Relaxed structures from a DFT study of these cases:
- Co in place of one Ir atom in the top plane of the stepped Ir(211) surface
- Co in place of one Ir atom 0.7 Å below the stepped Ir(211) surface
- Co in place of one Ir atom 2.2 Å below the stepped Ir(211) surface
- Co in place of one Ir atom 4.6 Å below the stepped Ir(211) surface

They can include metastable forms, forms that only their symmetry keeps from distorting, and reference structures, such as a clean host or a free molecule. Many lattices were held, and may come from another functional. Learned potentials proposed many of the starting structures, and made any amorphous part.

A slab (1 Co and 55 Ir atoms, net moment 2 μB), relaxed in rev-vdW-DF2 with the first 16 atoms held:
56
Lattice="8.6346 0 0 -1.7269 8.4602 0 0 0 23.7" pbc="T T F"
Ir 4.317 1.762 5.5
Ir 6.044 3.878 5.5
Ir -0.864 5.993 5.5
Ir 0.864 8.108 5.5
Ir 6.908 1.41 6.288
Ir 0 3.525 6.288
Ir 1.727 5.64 6.288
Ir 3.454 7.755 6.288
Ir 0.864 1.058 7.076
Ir 2.59 3.173 7.076
Ir 4.317 5.288 7.076
Ir 6.044 7.403 7.076
Ir 3.454 0.705 7.865
Ir 5.181 2.82 7.865
Ir 6.908 4.935 7.865
Ir 0 7.05 7.865
Ir 6.063 0.335 8.622
Ir 7.79 2.451 8.624
Ir 0.883 4.567 8.624
Ir 2.611 6.683 8.622
Ir 1.738 2.106 9.432
Ir 3.466 4.221 9.432
Ir 5.191 6.337 9.434
Ir -1.716 8.45 9.432
Ir 4.327 1.756 10.202
Ir 6.052 3.87 10.202
Ir -0.855 5.986 10.202
Ir 0.872 8.1 10.202
Ir 6.917 1.405 10.974
Ir 0.004 3.522 10.99
Ir 1.733 5.632 10.974
Ir 3.461 7.749 10.98
Ir 0.868 1.055 11.791
Ir 2.594 3.169 11.791
Ir 4.318 5.286 11.792
Ir 6.046 7.402 11.792
Ir 3.454 0.705 12.545
Ir 5.175 2.823 12.539
Ir 6.903 4.939 12.54
Ir -0.004 7.055 12.54
Ir 6.062 0.32 13.344
Ir 7.788 2.444 13.321
Ir 0.889 4.571 13.322
Ir 2.626 6.687 13.344
Ir 1.745 2.1 14.205
Ir 3.464 4.228 14.193
Ir 5.19 6.337 14.182
Ir -1.722 8.45 14.193
Ir 4.323 1.747 14.852
Ir 6.036 3.878 14.858
Ir -0.866 6 14.858
Ir 0.88 8.105 14.852
Co 3.375 7.82 15.481
Ir 6.857 1.477 15.559
Ir -0.065 3.578 15.566
Ir 1.651 5.677 15.559

A slab (1 Co and 55 Ir atoms, net moment 2.2 μB), relaxed in rev-vdW-DF2 with the first 16 atoms held:
56
Lattice="8.6346 0 0 -1.7269 8.4602 0 0 0 23.7" pbc="T T F"
Ir 4.317 1.762 5.5
Ir 6.044 3.878 5.5
Ir -0.864 5.993 5.5
Ir 0.864 8.108 5.5
Ir 6.908 1.41 6.288
Ir 0 3.525 6.288
Ir 1.727 5.64 6.288
Ir 3.454 7.755 6.288
Ir 0.864 1.058 7.076
Ir 2.59 3.173 7.076
Ir 4.317 5.288 7.076
Ir 6.044 7.403 7.076
Ir 3.454 0.705 7.865
Ir 5.181 2.82 7.865
Ir 6.908 4.935 7.865
Ir 0 7.05 7.865
Ir 6.063 0.337 8.624
Ir 7.792 2.45 8.62
Ir 0.884 4.566 8.627
Ir 2.612 6.681 8.62
Ir 1.74 2.104 9.432
Ir 3.467 4.22 9.432
Ir 5.191 6.336 9.431
Ir -1.716 8.452 9.431
Ir 4.326 1.755 10.205
Ir 6.056 3.874 10.197
Ir -0.858 5.988 10.206
Ir 0.87 8.097 10.197
Ir 6.914 1.405 10.977
Ir 0.006 3.522 10.98
Ir 1.731 5.635 10.98
Ir 3.46 7.751 10.977
Ir 0.868 1.052 11.791
Ir 2.595 3.169 11.793
Ir 4.323 5.284 11.791
Ir 6.049 7.399 11.789
Ir 6.897 4.939 12.541
Ir -0.006 7.059 12.54
Ir 3.461 0.715 12.554
Ir 5.172 2.812 12.554
Ir 6.053 0.345 13.315
Ir 7.799 2.442 13.33
Ir 0.886 4.564 13.33
Ir 2.62 6.676 13.33
Ir 1.749 2.102 14.173
Ir 3.471 4.211 14.173
Ir 5.193 6.336 14.197
Ir -1.716 8.45 14.197
Co 4.319 1.762 14.792
Ir 6.045 3.871 14.85
Ir 0.871 8.108 14.85
Ir -0.859 5.989 14.862
Ir 6.77 1.458 15.554
Ir -0.062 3.571 15.572
Ir 1.67 5.692 15.572
Ir 3.38 7.881 15.554

A slab (1 Co and 55 Ir atoms, net moment 1.9 μB), relaxed in rev-vdW-DF2 with the first 16 atoms held:
56
Lattice="8.6346 0 0 -1.7269 8.4602 0 0 0 23.7" pbc="T T F"
Ir 4.317 1.762 5.5
Ir 6.044 3.878 5.5
Ir -0.864 5.993 5.5
Ir 0.864 8.108 5.5
Ir 6.908 1.41 6.288
Ir 0 3.525 6.288
Ir 1.727 5.64 6.288
Ir 3.454 7.755 6.288
Ir 0.864 1.058 7.076
Ir 2.59 3.173 7.076
Ir 4.317 5.288 7.076
Ir 6.044 7.403 7.076
Ir 3.454 0.705 7.865
Ir 5.181 2.82 7.865
Ir 6.908 4.935 7.865
Ir 0 7.05 7.865
Ir 6.065 0.335 8.625
Ir 7.789 2.447 8.624
Ir 0.88 4.569 8.623
Ir 2.614 6.685 8.624
Ir 1.739 2.105 9.433
Ir 3.466 4.22 9.433
Ir 5.192 6.339 9.436
Ir -1.719 8.45 9.436
Ir 4.331 1.751 10.206
Ir 6.054 3.871 10.202
Ir -0.857 5.987 10.204
Ir 0.872 8.099 10.202
Ir 6.917 1.401 10.993
Ir 0.009 3.52 10.976
Ir 1.734 5.632 10.976
Ir 3.464 7.748 10.993
Ir 0.865 1.052 11.789
Ir 2.599 3.166 11.792
Ir 4.323 5.288 11.789
Ir 6.034 7.412 11.808
Ir 3.469 0.702 12.538
Ir 5.187 2.806 12.538
Ir 6.901 4.943 12.534
Ir -0.008 7.055 12.534
Co 6.064 0.337 13.292
Ir 7.791 2.442 13.313
Ir 0.889 4.562 13.321
Ir 2.62 6.684 13.313
Ir 1.747 2.1 14.201
Ir 3.473 4.214 14.201
Ir 5.184 6.35 14.185
Ir 6.904 8.456 14.185
Ir 4.342 1.742 14.823
Ir 6.047 3.876 14.844
Ir -0.865 5.994 14.849
Ir 0.866 8.106 14.843
Ir 6.843 1.424 15.502
Ir 3.428 7.816 15.502
Ir -0.06 3.567 15.557
Ir 1.674 5.692 15.558

A slab (1 Co and 55 Ir atoms, net moment 1.2 μB), relaxed in rev-vdW-DF2 with the first 16 atoms held:
56
Lattice="8.6346 0 0 -1.7269 8.4602 0 0 0 23.7" pbc="T T F"
Ir 4.317 1.762 5.5
Ir 6.044 3.878 5.5
Ir -0.864 5.993 5.5
Ir 0.864 8.108 5.5
Ir 6.908 1.41 6.288
Ir 0 3.525 6.288
Ir 1.727 5.64 6.288
Ir 3.454 7.755 6.288
Ir 0.864 1.058 7.076
Ir 2.59 3.173 7.076
Ir 4.317 5.288 7.076
Ir 6.044 7.403 7.076
Ir 3.454 0.705 7.865
Ir 5.181 2.82 7.865
Ir 6.908 4.935 7.865
Ir 0 7.05 7.865
Ir 6.062 0.333 8.617
Ir 7.793 2.454 8.617
Ir 0.894 4.573 8.642
Ir 2.605 6.669 8.642
Ir 1.74 2.105 9.43
Ir 3.451 4.232 9.439
Ir 5.193 6.334 9.43
Ir -1.713 8.449 9.43
Ir 4.325 1.757 10.195
Ir 6.051 3.871 10.195
Ir -0.831 5.98 10.202
Ir 0.882 8.078 10.202
Ir 6.915 1.404 10.97
Ir 0.014 3.527 10.969
Co 1.737 5.631 10.969
Ir 3.454 7.74 10.969
Ir 0.869 1.053 11.783
Ir 2.586 3.188 11.774
Ir 4.301 5.289 11.774
Ir 6.05 7.398 11.783
Ir 3.444 0.711 12.525
Ir 5.173 2.826 12.526
Ir 6.9 4.943 12.525
Ir 0.01 7.042 12.513
Ir 6.068 0.33 13.308
Ir 7.798 2.448 13.308
Ir 0.889 4.578 13.281
Ir 2.599 6.672 13.282
Ir 1.743 2.103 14.181
Ir 3.463 4.222 14.175
Ir 5.195 6.331 14.181
Ir -1.711 8.447 14.18
Ir 4.322 1.761 14.842
Ir 6.047 3.873 14.842
Ir -0.86 5.994 14.844
Ir 0.862 8.103 14.844
Ir -0.052 3.576 15.54
Ir 1.668 5.688 15.545
Ir 3.393 7.796 15.539
Ir 6.855 1.453 15.555
